Relaxed structures from a DFT study of interstitial N at the (114)[1-10] symmetric tilt grain boundary in C11b WSi2

They can include metastable forms and reference structures, such as a clean host or a free molecule. Learned potentials proposed many of the starting structures, and made any amorphous part.

A periodic cell (NSi96W48), relaxed in r2SCAN with the first 24 atoms held:
145
Lattice="6.8128 -5.9878 0 6.8128 5.9878 0 0 0 24.0096" pbc="T T T"
Si 7.663 -3.423 0.211
Si 5.392 2.565 0.211
Si 9.934 2.565 0.211
W 2.41 -1.005 0.593
W 6.952 -1.005 0.593
W 11.494 -1.005 0.593
Si 2.732 1.498 1.086
Si 7.274 1.498 1.086
Si 11.815 1.498 1.086
Si 4.811 -1.777 1.706
Si 9.353 -1.777 1.706
Si 7.082 4.211 1.706
Si 1.899 0.114 22.129
Si 6.441 0.114 22.129
Si 10.982 0.114 22.129
Si 6.487 -2.533 22.416
Si 4.215 3.455 22.416
Si 8.757 3.455 22.416
W 6.388 -5.093 22.952
W 4.117 0.895 22.952
W 8.659 0.895 22.952
Si 4.546 -1.522 23.356
Si 9.088 -1.522 23.356
Si 6.817 4.466 23.356
W 7.203 -5.239 2.114
W 4.931 0.749 2.116
W 9.473 0.749 2.113
Si 7.104 -2.682 2.587
Si 4.834 3.305 2.59
Si 9.374 3.307 2.591
Si 2.617 -0.097 3.071
Si 7.159 -0.097 3.069
Si 11.701 -0.1 3.067
W 4.868 -3.523 3.562
W 9.41 -3.522 3.568
W 7.139 2.467 3.569
Si 4.88 -0.936 4.093
Si 9.423 -0.938 4.092
Si 7.152 5.054 4.1
Si 7.143 -4.372 4.539
Si 4.872 1.616 4.544
Si 9.414 1.617 4.54
W 2.613 -1.801 5.06
W 7.152 -1.8 5.059
W 4.88 4.181 5.057
Si 11.688 0.752 5.543
Si 2.605 0.759 5.561
Si 7.149 0.764 5.556
Si 4.877 -2.656 6.022
Si 9.424 -2.656 6.034
Si 7.147 3.336 6.035
W 0.336 -0.078 6.534
W 4.88 -0.082 6.535
W 9.418 -0.084 6.522
Si 7.147 -3.524 7.014
Si 9.416 2.497 7.041
Si 4.876 2.489 7.054
Si 2.598 -0.911 7.542
Si 7.149 -0.921 7.519
Si 11.687 -0.929 7.528
W 2.591 1.637 8.031
W 7.157 1.637 8.024
W 11.706 1.623 7.985
Si 4.857 -1.78 8.491
Si 9.406 -1.771 8.503
Si 7.121 4.241 8.519
Si 9.442 0.776 8.943
Si 7.164 -5.189 9.015
Si 4.907 0.755 8.968
W 7.088 -2.585 9.55
W 4.832 3.326 9.482
W 9.381 3.36 9.483
Si 11.752 -0.146 10.104
Si 7.238 -0.019 10.093
Si 2.645 -0.117 10.172
Si 4.733 -3.571 10.338
Si 9.378 -3.452 10.417
Si 7.133 2.569 10.409
W 5.091 -0.994 10.908
W 9.535 -0.87 10.903
W 7.225 5.108 10.959
Si 4.512 1.428 11.322
Si 9.071 1.537 11.347
Si 6.724 -4.345 11.452
N 6.725 -2.454 11.756
Si 3.667 -2.556 12.197
Si 5.935 3.417 12.203
Si 8.474 -2.479 12.354
W 2.047 1.047 12.637
W 6.63 1.028 12.609
W 11.195 1.006 12.598
Si 1.823 -1.482 13.096
Si 10.919 -1.482 13.099
Si 6.422 -1.411 13.206
Si 4.251 1.793 13.688
Si 8.794 1.769 13.715
Si 6.528 -4.307 13.805
W 4.186 -0.749 14.098
W 6.428 5.21 14.138
W 8.727 -0.738 14.159
Si 4.245 -3.301 14.588
Si 8.782 -3.315 14.643
Si 6.511 2.678 14.61
Si 1.935 0.095 15.089
Si 6.482 0.135 15.128
Si 11.026 0.098 15.1
W 6.486 -2.47 15.564
W 4.21 3.519 15.589
W 8.764 3.53 15.572
Si 6.476 -5.071 16.143
Si 4.202 0.946 16.106
Si 8.754 0.952 16.123
Si 4.213 -1.617 16.55
Si 8.754 -1.615 16.575
Si 6.485 4.362 16.569
W 8.743 -4.188 17.084
W 6.474 1.807 17.08
W 11.018 1.806 17.071
Si 1.938 -0.762 17.577
Si 6.476 -0.76 17.581
Si 11.017 -0.761 17.582
Si 6.477 -3.339 18.06
Si 4.205 2.653 18.058
Si 8.748 2.654 18.055
W 4.204 0.079 18.535
W 8.744 0.081 18.545
W 13.287 0.077 18.547
Si 4.202 -2.491 19.068
Si 8.744 -2.494 19.076
Si 6.472 3.496 19.076
Si 1.934 0.918 19.556
Si 6.476 0.921 19.555
Si 11.018 0.922 19.552
W 1.929 -1.631 20.035
W 6.469 -1.63 20.034
W 11.011 -1.63 20.038
Si 6.485 -4.225 20.529
Si 4.214 1.763 20.527
Si 8.756 1.764 20.528
Si 4.182 -0.768 20.986
Si 8.723 -0.768 20.988
Si 6.452 5.218 20.99
W 4.235 -3.347 21.503
W 8.777 -3.349 21.505
W 6.506 2.64 21.505

A periodic cell (NSi96W48), relaxed in r2SCAN with the first 24 atoms held:
145
Lattice="6.8128 -5.9878 0 6.8128 5.9878 0 0 0 24.0096" pbc="T T T"
Si 7.663 -3.423 0.211
Si 5.392 2.565 0.211
Si 9.934 2.565 0.211
W 2.41 -1.005 0.593
W 6.952 -1.005 0.593
W 11.494 -1.005 0.593
Si 2.732 1.498 1.086
Si 7.274 1.498 1.086
Si 11.815 1.498 1.086
Si 4.811 -1.777 1.706
Si 9.353 -1.777 1.706
Si 7.082 4.211 1.706
Si 1.899 0.114 22.129
Si 6.441 0.114 22.129
Si 10.982 0.114 22.129
Si 6.487 -2.533 22.416
Si 4.215 3.455 22.416
Si 8.757 3.455 22.416
W 6.388 -5.093 22.952
W 4.117 0.895 22.952
W 8.659 0.895 22.952
Si 4.546 -1.522 23.356
Si 9.088 -1.522 23.356
Si 6.817 4.466 23.356
W 7.224 -5.239 2.103
W 4.953 0.747 2.1
W 9.496 0.749 2.102
Si 7.12 -2.684 2.584
Si 4.85 3.305 2.581
Si 9.391 3.304 2.584
Si 2.641 -0.106 3.059
Si 7.183 -0.103 3.063
Si 11.726 -0.102 3.062
W 9.437 -3.53 3.546
W 4.895 -3.528 3.554
W 7.167 2.46 3.553
Si 4.915 -0.946 4.08
Si 9.458 -0.94 4.083
Si 7.189 5.048 4.087
Si 7.178 -4.379 4.532
Si 4.909 1.607 4.523
Si 9.448 1.609 4.53
W 2.653 -1.817 5.043
W 7.191 -1.812 5.04
W 4.928 4.178 5.031
Si 2.652 0.746 5.522
Si 7.192 0.749 5.542
Si 11.736 0.75 5.544
Si 4.925 -2.672 6.023
Si 9.468 -2.667 6.001
Si 7.201 3.322 6.02
W 0.393 -0.092 6.51
W 4.932 -0.103 6.494
W 9.468 -0.086 6.501
Si 7.202 -3.517 7.031
Si 4.943 2.477 7.003
Si 9.477 2.472 7.037
Si 2.666 -0.935 7.517
Si 7.199 -0.944 7.519
Si 11.757 -0.919 7.501
W 2.68 1.615 7.924
W 7.215 1.605 8.005
W 11.755 1.617 8.012
Si 9.475 -1.75 8.432
Si 4.922 -1.806 8.491
Si 7.211 4.212 8.485
Si 4.953 0.716 8.896
Si 7.281 -5.239 8.982
Si 9.508 0.754 8.959
W 4.949 3.351 9.399
W 7.175 -2.693 9.477
W 9.429 3.308 9.473
Si 2.736 -0.121 10.11
Si 7.269 -0.14 10.127
Si 11.794 -0.131 10.13
Si 9.488 -3.331 10.226
Si 4.883 -3.49 10.409
Si 7.175 2.528 10.399
W 5.084 -0.985 10.909
W 9.584 -0.956 10.94
W 7.298 5.035 10.939
Si 4.748 1.542 11.129
N 3.01 1.296 11.24
Si 9.052 1.455 11.331
Si 6.745 -4.538 11.369
Si 8.213 -2.583 12.237
Si 3.686 -2.545 12.201
Si 5.972 3.436 12.232
W 6.526 1.006 12.669
W 11.085 1.012 12.665
W 1.814 0.967 12.896
Si 1.797 -1.518 13.13
Si 6.342 -1.496 13.145
Si 10.853 -1.521 13.132
Si 4.135 1.762 13.735
Si 8.738 1.791 13.701
Si 6.418 -4.209 13.761
W 4.108 -0.751 14.136
W 8.647 -0.737 14.126
W 6.348 5.222 14.125
Si 4.167 -3.299 14.632
Si 6.435 2.679 14.638
Si 8.682 -3.296 14.679
Si 6.414 0.102 15.122
Si 10.958 0.106 15.11
Si 1.875 0.086 15.192
W 6.406 -2.451 15.624
W 4.15 3.525 15.606
W 8.696 3.519 15.604
Si 6.412 -5.04 16.143
Si 8.69 0.945 16.119
Si 4.148 0.956 16.128
Si 4.151 -1.608 16.577
Si 8.694 -1.608 16.579
Si 6.425 4.375 16.573
W 8.688 -4.186 17.134
W 6.428 1.809 17.098
W 10.963 1.806 17.096
Si 1.885 -0.764 17.607
Si 6.429 -0.753 17.594
Si 10.97 -0.758 17.589
Si 6.426 -3.33 18.079
Si 4.161 2.656 18.074
Si 8.704 2.655 18.07
W 4.163 0.082 18.558
W 8.706 0.084 18.556
W 13.245 0.08 18.56
Si 4.167 -2.489 19.083
Si 8.71 -2.487 19.088
Si 6.439 3.498 19.083
Si 1.901 0.923 19.574
Si 6.445 0.924 19.564
Si 10.985 0.923 19.564
W 10.987 -1.628 20.049
W 1.902 -1.63 20.052
W 6.442 -1.627 20.05
Si 6.461 -4.223 20.535
Si 4.192 1.766 20.534
Si 8.733 1.765 20.533
Si 4.163 -0.767 20.994
Si 8.705 -0.766 20.993
Si 6.433 5.22 20.995
W 4.22 -3.348 21.517
W 8.762 -3.348 21.52
W 6.492 2.64 21.516

A periodic cell (NSi96W48), relaxed in r2SCAN with the first 24 atoms held:
145
Lattice="6.8128 -5.9878 0 6.8128 5.9878 0 0 0 24.0096" pbc="T T T"
Si 7.663 -3.423 0.211
Si 5.392 2.565 0.211
Si 9.934 2.565 0.211
W 2.41 -1.005 0.593
W 6.952 -1.005 0.593
W 11.494 -1.005 0.593
Si 2.732 1.498 1.086
Si 7.274 1.498 1.086
Si 11.815 1.498 1.086
Si 4.811 -1.777 1.706
Si 9.353 -1.777 1.706
Si 7.082 4.211 1.706
Si 1.899 0.114 22.129
Si 6.441 0.114 22.129
Si 10.982 0.114 22.129
Si 6.487 -2.533 22.416
Si 4.215 3.455 22.416
Si 8.757 3.455 22.416
W 6.388 -5.093 22.952
W 4.117 0.895 22.952
W 8.659 0.895 22.952
Si 4.546 -1.522 23.356
Si 9.088 -1.522 23.356
Si 6.817 4.466 23.356
W 7.191 -5.24 2.098
W 9.463 0.75 2.1
W 4.92 0.75 2.1
Si 7.092 -2.68 2.583
Si 4.822 3.308 2.587
Si 9.364 3.306 2.586
Si 2.599 -0.097 3.064
Si 7.142 -0.095 3.064
Si 11.683 -0.097 3.066
W 4.848 -3.521 3.556
W 9.39 -3.521 3.554
W 7.12 2.468 3.558
Si 4.855 -0.933 4.088
Si 9.399 -0.933 4.088
Si 7.128 5.052 4.086
Si 7.117 -4.374 4.525
Si 4.847 1.618 4.535
Si 9.389 1.617 4.536
W 2.58 -1.802 5.041
W 7.122 -1.803 5.027
W 4.856 4.188 5.042
Si 2.572 0.763 5.538
Si 7.113 0.762 5.545
Si 11.657 0.762 5.545
Si 4.838 -2.65 6.022
Si 9.388 -2.646 6.017
Si 7.114 3.335 6.027
W 0.3 -0.082 6.503
W 4.835 -0.075 6.506
W 9.385 -0.072 6.508
Si 7.103 -3.491 6.996
Si 4.835 2.503 7.038
Si 9.377 2.494 7.041
Si 2.56 -0.924 7.507
Si 7.103 -0.914 7.498
Si 11.644 -0.911 7.527
W 2.563 1.631 7.979
W 7.1 1.635 8.008
W 11.633 1.628 8.002
Si 4.812 -1.755 8.502
Si 9.358 -1.765 8.488
Si 7.088 4.23 8.505
Si 7.095 -5.222 8.922
Si 4.832 0.792 8.95
Si 9.382 0.766 8.963
W 7.072 -2.662 9.339
W 9.341 3.338 9.473
W 4.797 3.363 9.457
Si 2.572 -0.099 10.017
Si 7.084 -0.16 10.067
Si 11.645 -0.111 10.158
Si 4.859 -3.461 10.379
Si 9.311 -3.454 10.379
Si 7.085 2.553 10.388
W 4.808 -0.834 10.929
W 7.185 5.134 10.935
W 9.394 -0.908 10.959
Si 6.961 -4.336 11.258
Si 9.04 1.538 11.331
Si 4.601 1.613 11.31
Si 3.673 -2.614 12.201
Si 6.062 3.434 12.295
N 6.905 -3.037 12.504
Si 8.64 -2.666 12.496
W 2.395 0.868 12.465
W 6.723 0.999 12.582
W 11.101 0.96 12.666
Si 6.378 -1.44 13.038
Si 1.836 -1.541 13.096
Si 10.966 -1.511 13.098
Si 4.381 1.769 13.707
Si 8.849 1.75 13.729
Si 6.429 -4.211 13.786
W 4.231 -0.781 14.116
W 8.774 -0.77 14.168
W 6.478 5.247 14.152
Si 4.285 -3.314 14.62
Si 6.581 2.665 14.628
Si 8.831 -3.361 14.724
Si 1.977 0.078 15.054
Si 6.528 0.061 15.117
Si 11.049 0.088 15.114
W 4.265 3.492 15.595
W 8.799 3.513 15.6
W 6.531 -2.494 15.678
Si 6.521 -5.065 16.148
Si 4.247 0.913 16.122
Si 8.786 0.933 16.134
Si 4.255 -1.639 16.58
Si 8.79 -1.627 16.595
Si 6.528 4.361 16.573
W 8.788 -4.207 17.098
W 6.508 1.795 17.083
W 11.041 1.788 17.095
Si 1.968 -0.771 17.579
Si 6.506 -0.771 17.596
Si 11.049 -0.773 17.59
Si 6.5 -3.341 18.081
Si 4.239 2.643 18.067
Si 8.775 2.647 18.064
W 4.228 0.073 18.552
W 8.775 0.071 18.558
W 13.312 0.068 18.556
Si 4.222 -2.5 19.081
Si 8.767 -2.503 19.086
Si 6.495 3.487 19.078
Si 1.954 0.909 19.568
Si 6.498 0.913 19.561
Si 11.038 0.915 19.562
W 1.943 -1.636 20.043
W 11.03 -1.637 20.045
W 6.485 -1.638 20.051
Si 6.498 -4.231 20.535
Si 4.228 1.758 20.531
Si 8.769 1.758 20.532
Si 4.192 -0.771 20.991
Si 8.734 -0.771 20.992
Si 6.463 5.215 20.993
W 4.244 -3.35 21.509
W 8.786 -3.352 21.512
W 6.515 2.637 21.509

A periodic cell (NSi96W48), relaxed in r2SCAN with the first 24 atoms held:
145
Lattice="6.8128 -5.9878 0 6.8128 5.9878 0 0 0 24.0096" pbc="T T T"
Si 7.663 -3.423 0.211
Si 5.392 2.565 0.211
Si 9.934 2.565 0.211
W 2.41 -1.005 0.593
W 6.952 -1.005 0.593
W 11.494 -1.005 0.593
Si 2.732 1.498 1.086
Si 7.274 1.498 1.086
Si 11.815 1.498 1.086
Si 4.811 -1.777 1.706
Si 9.353 -1.777 1.706
Si 7.082 4.211 1.706
Si 1.899 0.114 22.129
Si 6.441 0.114 22.129
Si 10.982 0.114 22.129
Si 6.487 -2.533 22.416
Si 4.215 3.455 22.416
Si 8.757 3.455 22.416
W 6.388 -5.093 22.952
W 4.117 0.895 22.952
W 8.659 0.895 22.952
Si 4.546 -1.522 23.356
Si 9.088 -1.522 23.356
Si 6.817 4.466 23.356
W 7.208 -5.242 2.109
W 4.939 0.746 2.106
W 9.48 0.746 2.11
Si 7.108 -2.687 2.587
Si 4.837 3.302 2.587
Si 9.38 3.302 2.587
Si 2.623 -0.103 3.066
Si 7.166 -0.105 3.065
Si 11.707 -0.104 3.067
W 4.876 -3.53 3.562
W 9.417 -3.529 3.561
W 7.148 2.458 3.559
Si 4.891 -0.945 4.087
Si 9.432 -0.945 4.093
Si 7.162 5.044 4.091
Si 7.153 -4.382 4.538
Si 4.882 1.605 4.531
Si 9.425 1.605 4.537
W 2.623 -1.815 5.046
W 7.164 -1.817 5.048
W 4.893 4.173 5.05
Si 2.616 0.747 5.549
Si 7.163 0.747 5.543
Si 11.701 0.746 5.551
Si 4.892 -2.671 6.023
Si 9.431 -2.666 6.029
Si 7.164 3.321 6.021
W 0.347 -0.096 6.516
W 4.895 -0.099 6.504
W 9.435 -0.097 6.524
Si 7.164 -3.516 7.043
Si 4.892 2.463 7.014
Si 9.439 2.478 7.036
Si 2.623 -0.932 7.516
Si 7.163 -0.944 7.51
Si 11.704 -0.939 7.522
W 2.633 1.611 8.013
W 7.17 1.611 7.996
W 11.705 1.611 8.019
Si 4.879 -1.787 8.484
Si 9.42 -1.786 8.51
Si 7.15 4.194 8.488
Si 4.947 0.747 8.934
Si 7.188 -5.241 8.961
Si 9.448 0.752 8.962
W 7.133 -2.665 9.468
W 4.844 3.31 9.459
W 9.406 3.336 9.453
Si 2.652 -0.157 10.087
Si 7.202 -0.124 10.053
Si 11.74 -0.123 10.095
Si 4.861 -3.466 10.408
Si 9.372 -3.461 10.403
Si 7.162 2.517 10.405
W 5.012 -0.943 10.898
W 7.261 5.063 10.915
W 9.522 -0.91 10.988
Si 6.783 -4.487 11.334
Si 4.394 1.36 11.262
Si 9.161 1.556 11.315
Si 5.554 3.753 11.929
Si 8.217 -2.577 12.251
Si 3.735 -2.528 12.253
W 6.897 0.862 12.494
N 5.266 2.146 12.543
W 11.22 1.068 12.615
W 2.005 1 12.657
Si 1.802 -1.527 13.098
Si 6.331 -1.54 13.099
Si 10.791 -1.341 13.25
Si 6.53 -4.204 13.72
Si 8.852 1.838 13.686
Si 4.078 1.782 13.791
W 4.14 -0.743 14.138
W 6.417 5.226 14.1
W 8.623 -0.722 14.152
Si 4.255 -3.295 14.623
Si 8.73 -3.282 14.63
Si 6.561 2.701 14.641
Si 1.913 0.099 15.102
Si 6.416 0.142 15.067
Si 11.011 0.146 15.133
W 6.469 -2.449 15.607
W 4.185 3.536 15.592
W 8.766 3.532 15.599
Si 6.469 -5.04 16.115
Si 4.197 0.945 16.136
Si 8.718 0.954 16.121
Si 4.207 -1.601 16.573
Si 8.73 -1.606 16.59
Si 6.468 4.383 16.558
W 8.729 -4.177 17.084
W 6.453 1.819 17.087
W 11.006 1.816 17.083
Si 1.923 -0.753 17.586
Si 11.004 -0.751 17.587
Si 6.463 -0.744 17.581
Si 6.466 -3.324 18.062
Si 4.19 2.661 18.069
Si 8.74 2.663 18.066
W 8.734 0.091 18.548
W 13.277 0.086 18.543
W 4.191 0.089 18.555
Si 4.194 -2.484 19.078
Si 8.732 -2.486 19.079
Si 6.463 3.504 19.076
Si 1.924 0.927 19.559
Si 6.468 0.928 19.56
Si 11.011 0.927 19.558
W 1.92 -1.625 20.042
W 6.463 -1.625 20.041
W 11.003 -1.624 20.041
Si 6.479 -4.221 20.53
Si 4.208 1.768 20.532
Si 8.75 1.768 20.531
Si 4.177 -0.764 20.991
Si 8.717 -0.764 20.99
Si 6.447 5.223 20.989
W 4.232 -3.346 21.508
W 8.772 -3.345 21.509
W 6.502 2.643 21.509

A periodic cell (NSi96W48), relaxed in r2SCAN with the first 24 atoms held:
145
Lattice="6.8128 -5.9878 0 6.8128 5.9878 0 0 0 24.0096" pbc="T T T"
Si 7.663 -3.423 0.211
Si 5.392 2.565 0.211
Si 9.934 2.565 0.211
W 2.41 -1.005 0.593
W 6.952 -1.005 0.593
W 11.494 -1.005 0.593
Si 2.732 1.498 1.086
Si 7.274 1.498 1.086
Si 11.815 1.498 1.086
Si 4.811 -1.777 1.706
Si 9.353 -1.777 1.706
Si 7.082 4.211 1.706
Si 1.899 0.114 22.129
Si 6.441 0.114 22.129
Si 10.982 0.114 22.129
Si 6.487 -2.533 22.416
Si 4.215 3.455 22.416
Si 8.757 3.455 22.416
W 6.388 -5.093 22.952
W 4.117 0.895 22.952
W 8.659 0.895 22.952
Si 4.546 -1.522 23.356
Si 9.088 -1.522 23.356
Si 6.817 4.466 23.356
W 7.205 -5.238 2.107
W 4.936 0.749 2.108
W 9.477 0.75 2.108
Si 7.105 -2.681 2.589
Si 4.835 3.307 2.588
Si 9.377 3.305 2.588
Si 2.619 -0.1 3.066
Si 7.161 -0.098 3.069
Si 11.703 -0.097 3.069
W 4.87 -3.522 3.563
W 9.413 -3.523 3.559
W 7.142 2.465 3.562
Si 4.884 -0.936 4.094
Si 9.426 -0.935 4.093
Si 7.155 5.052 4.091
Si 7.145 -4.371 4.538
Si 4.876 1.615 4.539
Si 9.416 1.615 4.541
W 2.614 -1.807 5.047
W 7.155 -1.804 5.049
W 4.887 4.184 5.046
Si 2.608 0.758 5.54
Si 7.151 0.758 5.554
Si 11.692 0.76 5.552
Si 4.88 -2.654 6.032
Si 9.423 -2.651 6.024
Si 7.153 3.332 6.028
W 0.34 -0.082 6.513
W 4.883 -0.082 6.522
W 9.424 -0.079 6.52
Si 7.15 -3.492 7.042
Si 4.883 2.494 7.038
Si 9.423 2.491 7.05
Si 2.608 -0.929 7.51
Si 7.149 -0.923 7.529
Si 11.693 -0.918 7.519
W 2.611 1.626 7.976
W 7.153 1.623 8.018
W 11.693 1.632 8.019
Si 4.87 -1.766 8.517
Si 9.413 -1.766 8.505
Si 7.147 4.22 8.497
Si 7.159 -5.217 8.947
Si 4.889 0.778 8.954
Si 9.435 0.762 8.969
W 7.131 -2.644 9.474
W 9.399 3.336 9.473
W 4.867 3.357 9.46
Si 2.607 -0.115 10.007
Si 7.155 -0.131 10.104
Si 11.707 -0.12 10.085
Si 4.896 -3.452 10.405
Si 9.448 -3.48 10.357
Si 7.153 2.533 10.396
W 7.195 5.086 10.911
W 4.898 -0.857 10.965
W 9.485 -0.903 10.956
Si 6.912 -4.445 11.332
Si 4.661 1.602 11.311
Si 9.115 1.524 11.353
Si 3.73 -2.612 12.242
Si 8.287 -2.642 12.254
W 2.411 0.895 12.336
Si 6.021 3.407 12.256
W 6.75 0.998 12.579
W 11.331 0.971 12.556
Si 1.819 -1.549 13.002
Si 6.386 -1.488 13.046
Si 10.879 -1.529 13.062
Si 6.521 -4.136 13.74
Si 4.307 1.779 13.704
Si 8.841 1.794 13.709
N 0.988 0.637 13.867
W 4.167 -0.752 14.112
W 8.701 -0.741 14.131
W 6.332 5.14 14.089
Si 4.252 -3.314 14.614
Si 8.851 -3.217 14.624
Si 6.544 2.662 14.602
Si 6.472 0.087 15.076
Si 10.992 0.1 15.071
Si 2.008 0.086 15.186
W 6.49 -2.482 15.577
W 4.232 3.522 15.604
W 8.766 3.538 15.578
Si 8.742 0.932 16.114
Si 4.235 0.951 16.108
Si 6.41 -5.056 16.192
Si 4.213 -1.616 16.566
Si 8.761 -1.611 16.572
Si 6.498 4.367 16.566
W 8.742 -4.193 17.057
W 6.484 1.803 17.07
W 10.997 1.808 17.075
Si 1.92 -0.769 17.602
Si 6.479 -0.759 17.578
Si 11.017 -0.765 17.582
Si 6.473 -3.333 18.064
Si 4.208 2.654 18.057
Si 8.741 2.657 18.055
W 4.203 0.081 18.535
W 8.743 0.08 18.541
W 13.283 0.077 18.564
Si 4.198 -2.492 19.076
Si 8.745 -2.492 19.073
Si 6.47 3.492 19.075
Si 1.934 0.919 19.56
Si 6.474 0.918 19.554
Si 11.011 0.919 19.561
W 1.927 -1.63 20.042
W 6.467 -1.632 20.033
W 11.01 -1.632 20.038
Si 6.483 -4.225 20.533
Si 4.214 1.762 20.528
Si 8.754 1.763 20.529
Si 4.182 -0.768 20.988
Si 8.723 -0.769 20.989
Si 6.448 5.217 20.997
W 4.233 -3.347 21.505
W 8.777 -3.348 21.501
W 6.505 2.638 21.503

A periodic cell (NSi96W48), relaxed in r2SCAN with the first 24 atoms held:
145
Lattice="6.8128 -5.9878 0 6.8128 5.9878 0 0 0 24.0096" pbc="T T T"
Si 7.663 -3.423 0.211
Si 5.392 2.565 0.211
Si 9.934 2.565 0.211
W 2.41 -1.005 0.593
W 6.952 -1.005 0.593
W 11.494 -1.005 0.593
Si 2.732 1.498 1.086
Si 7.274 1.498 1.086
Si 11.815 1.498 1.086
Si 4.811 -1.777 1.706
Si 9.353 -1.777 1.706
Si 7.082 4.211 1.706
Si 1.899 0.114 22.129
Si 6.441 0.114 22.129
Si 10.982 0.114 22.129
Si 6.487 -2.533 22.416
Si 4.215 3.455 22.416
Si 8.757 3.455 22.416
W 6.388 -5.093 22.952
W 4.117 0.895 22.952
W 8.659 0.895 22.952
Si 4.546 -1.522 23.356
Si 9.088 -1.522 23.356
Si 6.817 4.466 23.356
W 7.219 -5.235 2.106
W 4.948 0.752 2.105
W 9.491 0.752 2.105
Si 7.116 -2.68 2.585
Si 4.845 3.309 2.586
Si 9.388 3.309 2.585
Si 2.636 -0.095 3.065
Si 7.178 -0.099 3.061
Si 11.719 -0.096 3.066
W 4.89 -3.52 3.558
W 9.43 -3.519 3.56
W 7.16 2.466 3.553
Si 4.908 -0.932 4.088
Si 9.45 -0.933 4.088
Si 7.179 5.057 4.088
Si 7.169 -4.369 4.537
Si 4.898 1.621 4.534
Si 9.442 1.618 4.532
W 2.644 -1.8 5.038
W 7.184 -1.804 5.041
W 4.911 4.189 5.043
Si 2.64 0.766 5.547
Si 7.181 0.76 5.527
Si 11.723 0.764 5.548
Si 4.915 -2.65 6.024
Si 9.454 -2.648 6.027
Si 7.185 3.342 6.013
W 0.376 -0.073 6.512
W 4.919 -0.076 6.511
W 9.46 -0.08 6.514
Si 7.191 -3.493 7.045
Si 4.92 2.501 7.033
Si 9.467 2.5 7.022
Si 2.653 -0.907 7.507
Si 7.192 -0.928 7.497
Si 11.733 -0.916 7.52
W 7.198 1.627 7.947
W 2.655 1.645 8.013
W 11.74 1.633 8.011
Si 4.928 -1.755 8.497
Si 9.459 -1.766 8.514
Si 7.196 4.236 8.488
Si 9.483 0.775 8.934
Si 7.213 -5.212 8.964
Si 4.936 0.794 8.956
W 9.476 3.372 9.435
W 7.173 -2.644 9.485
W 4.915 3.365 9.476
Si 7.183 -0.132 9.956
Si 2.679 -0.107 10.066
Si 11.751 -0.113 10.095
Si 7.266 2.51 10.305
Si 9.5 -3.455 10.414
Si 4.921 -3.439 10.397
W 4.961 -0.872 10.938
W 7.276 5.114 10.926
W 9.504 -0.871 10.968
Si 9.287 1.606 11.262
Si 6.886 -4.455 11.367
Si 4.713 1.575 11.37
Si 6.092 3.352 12.142
Si 8.244 -2.598 12.213
W 7.127 0.878 12.213
Si 3.803 -2.569 12.28
W 2.342 0.952 12.534
W 11.339 0.988 12.563
Si 1.804 -1.542 13.044
Si 6.33 -1.462 13.066
Si 10.915 -1.528 13.072
Si 6.568 -4.224 13.725
Si 8.927 1.778 13.651
Si 4.267 1.765 13.842
N 6.034 1.397 13.898
W 8.663 -0.785 14.097
W 6.386 5.176 14.117
W 4.022 -0.855 14.176
Si 4.274 -3.352 14.607
Si 8.782 -3.321 14.599
Si 6.473 2.81 14.807
Si 1.871 0.074 15.077
Si 6.389 0.085 15.096
Si 10.968 0.075 15.078
W 6.481 -2.491 15.584
W 4.147 3.541 15.626
W 8.727 3.477 15.577
Si 6.44 -5.07 16.119
Si 8.667 0.923 16.085
Si 4.152 0.898 16.16
Si 4.18 -1.648 16.584
Si 8.709 -1.626 16.573
Si 6.446 4.385 16.633
W 8.705 -4.201 17.073
W 10.984 1.791 17.069
W 6.428 1.787 17.153
Si 1.909 -0.778 17.585
Si 6.44 -0.771 17.588
Si 10.979 -0.76 17.59
Si 6.444 -3.344 18.055
Si 4.166 2.647 18.077
Si 8.721 2.639 18.061
W 8.715 0.073 18.541
W 4.174 0.064 18.564
W 13.263 0.078 18.554
Si 4.178 -2.506 19.077
Si 8.717 -2.5 19.077
Si 6.448 3.486 19.096
Si 1.911 0.913 19.559
Si 6.452 0.91 19.577
Si 10.994 0.913 19.558
W 1.912 -1.635 20.043
W 6.452 -1.64 20.041
W 10.989 -1.632 20.048
Si 6.47 -4.227 20.532
Si 4.196 1.759 20.536
Si 8.741 1.76 20.53
Si 4.168 -0.775 20.996
Si 8.709 -0.771 20.989
Si 6.44 5.216 20.994
W 4.226 -3.352 21.51
W 8.766 -3.35 21.51
W 6.497 2.635 21.519
